Relaxed crystal structures

LiCaYMg3N4 (P3m1), relaxed in r2SCAN+rVV10:
{"group": "P3m1", "cell": {"a": 3.501, "c": 11.793}, "sites": [["Y", "1a", 0, 0, 0], ["Ca", "1a", 0, 0, 0.4705], ["Li", "1c", "2/3", "1/3", 0.1666], ["Mg", "1b", "1/3", "2/3", 0.2862], ["Mg", "1c", "2/3", "1/3", 0.6573], ["Mg", "1b", "1/3", "2/3", 0.8048], ["N", "1b", "1/3", "2/3", 0.1008], ["N", "1c", "2/3", "1/3", 0.3462], ["N", "1b", "1/3", "2/3", 0.6204], ["N", "1c", "2/3", "1/3", 0.8621]]}

LiCaYMg3N4 (Pc), relaxed in r2SCAN+rVV10:
{"group": "Pc", "cell": {"a": 5.887, "b": 6.997, "c": 6.062, "beta": 89.79}, "sites": [["Y", "2a", 0, 0.1182, 0.5], ["Ca", "2a", -0.0309, 0.3741, 0.0056], ["Li", "2a", 0.3287, 0.1339, 0.1644], ["Mg", "2a", 0.3354, 0.382, 0.6813], ["Mg", "2a", 0.5955, 0.1139, 0.8431], ["Mg", "2a", 0.6065, 0.3611, 0.3379], ["N", "2a", 0.2235, 0.1221, 0.829], ["N", "2a", 0.2329, 0.3713, 0.3498], ["N", "2a", 0.7358, 0.1187, 0.1741], ["N", "2a", 0.7032, 0.372, 0.6738]]}

LiCaYMg3N4 (P1), relaxed in r2SCAN+rVV10:
{"group": "P1", "cell": {"a": 5.876, "b": 7.016, "c": 6.057, "alpha": 89.97, "beta": 90.07, "gamma": 90.09}, "sites": [["Y", "1a", 0, 0.125, 0.5], ["Y", "1a", -0.028, 0.8667, 0.0018], ["Ca", "1a", -0.0243, 0.3732, 0.0011], ["Ca", "1a", -0.0452, 0.6201, 0.5058], ["Li", "1a", 0.3208, 0.1237, 0.1567], ["Li", "1a", 0.6301, 0.6176, 0.844], ["Mg", "1a", 0.3513, 0.8536, 0.6758], ["Mg", "1a", 0.3492, 0.3914, 0.6762], ["Mg", "1a", 0.3446, 0.6196, 0.1679], ["Mg", "1a", 0.6057, 0.1241, 0.8413], ["Mg", "1a", 0.6022, 0.8873, 0.332], ["Mg", "1a", 0.6061, 0.3564, 0.328], ["N", "1a", 0.2334, 0.1161, 0.8227], ["N", "1a", 0.2312, 0.8729, 0.335], ["N", "1a", 0.2381, 0.3702, 0.3426], ["N", "1a", 0.2176, 0.6264, 0.8456], ["N", "1a", 0.743, 0.1171, 0.167], ["N", "1a", 0.7219, 0.8809, 0.6717], ["N", "1a", 0.7162, 0.3607, 0.6613], ["N", "1a", 0.7125, 0.6289, 0.1723]]}

Li2CaMg2ON2 (R-3m), relaxed in r2SCAN+rVV10:
{"group": "R-3m", "cell": {"a": 3.468, "c": 25.845}, "sites": [["Ca", "3a", 0, 0, 0], ["O", "3b", 0, 0, 0.5], ["Mg", "6c", 0, 0, 0.4181], ["N", "6c", 0, 0, 0.2706], ["Li", "6c", 0, 0, 0.1897]]}

LiCaMg3N3 (R3m), relaxed in r2SCAN+rVV10:
{"group": "R3m", "cell": {"a": 3.522, "c": 26.669}, "sites": [["Ca", "3a", 0, 0, 0], ["Li", "3a", 0, 0, 0.8009], ["Mg", "3a", 0, 0, 0.4148], ["Mg", "3a", 0, 0, 0.1868], ["Mg", "3a", 0, 0, 0.5846], ["N", "3a", 0, 0, 0.7229], ["N", "3a", 0, 0, 0.4975], ["N", "3a", 0, 0, 0.2688]]}

Li2CaMg2HfN4 (P-3m1), relaxed in r2SCAN+rVV10:
{"group": "P-3m1", "cell": {"a": 3.369, "c": 11.52}, "sites": [["Hf", "1a", 0, 0, 0], ["Ca", "1b", 0, 0, 0.5], ["N", "2d", "1/3", "2/3", 0.101], ["Li", "2d", "1/3", "2/3", 0.825], ["Mg", "2d", "1/3", "2/3", 0.3063], ["N", "2d", "1/3", "2/3", 0.6416]]}

Li4Ca3Si2N6 (C2/m), relaxed in r2SCAN+rVV10:
{"group": "C2/m", "cell": {"a": 5.907, "b": 9.941, "c": 5.658, "beta": 91.91}, "sites": [["Ca", "2b", 0, 0.5, 0], ["Ca", "4g", 0, 0.1773, 0], ["Si", "4i", 0.1733, 0, 0.6271], ["Li", "8j", 0.1594, 0.3258, 0.6185], ["N", "8j", 0.3068, 0.1464, 0.7348], ["N", "4i", 0.1288, 0, 0.3095]]}

Li4Ca3Ge2N6 (C2/m), relaxed in r2SCAN+rVV10:
{"group": "C2/m", "cell": {"a": 5.972, "b": 10.164, "c": 5.728, "beta": 90.62}, "sites": [["Ca", "2b", 0, 0.5, 0], ["Ca", "4g", 0, 0.1778, 0], ["Ge", "4i", 0.1826, 0, 0.6295], ["Li", "8j", 0.1583, 0.3236, 0.6218], ["N", "8j", 0.3196, 0.1535, 0.7403], ["N", "4i", 0.1378, 0, 0.2944]]}

Li2Ca3Mg2Al2N6 (P21/c), relaxed in r2SCAN+rVV10:
{"group": "P2_1/c", "cell": {"a": 5.866, "b": 10.239, "c": 5.951, "beta": 90.73}, "sites": [["Ca", "2c", 0, 0.5, 0], ["Ca", "4e", -0.0235, 0.1717, -0.005], ["Al", "4e", 0.6307, -0.0064, 0.1719], ["Li", "4e", 0.6443, 0.3376, 0.1604], ["Mg", "4e", 0.6218, 0.6758, 0.1621], ["N", "4e", 0.735, 0.1511, 0.3177], ["N", "4e", 0.7398, 0.8426, 0.3255], ["N", "4e", 0.2961, 0.0048, 0.1444]]}

Li4Ca3Si2N6 (C2/m), relaxed in r2SCAN+rVV10:
{"group": "C2/m", "cell": {"a": 5.762, "b": 9.651, "c": 5.943, "beta": 90.61}, "sites": [["Li", "8j", 0.1395, 0.3246, 0.8745], ["Ca", "2a", 0, 0, 0], ["Ca", "4h", 0, 0.1859, 0.5], ["Si", "4i", 0.3818, 0, 0.6695], ["N", "4i", 0.3064, 0, 0.3671], ["N", "8j", 0.2144, 0.3503, 0.2091]]}

Li4Ca3Si2N6 (C2/c), relaxed in r2SCAN+rVV10:
{"group": "C2/c", "cell": {"a": 5.837, "b": 9.943, "c": 11.359, "beta": 92.52}, "sites": [["Ca", "4a", 0, 0, 0], ["Ca", "8f", -0.0083, 0.6621, -0.0071], ["Si", "8f", 0.1806, 0.1661, 0.3132], ["Li", "8f", 0.161, 0.4897, 0.3093], ["Li", "8f", 0.1532, 0.8407, 0.3099], ["N", "8f", 0.3155, 0.3118, 0.3665], ["N", "8f", 0.3124, 0.0191, 0.3679], ["N", "8f", 0.1277, 0.1653, 0.1552]]}
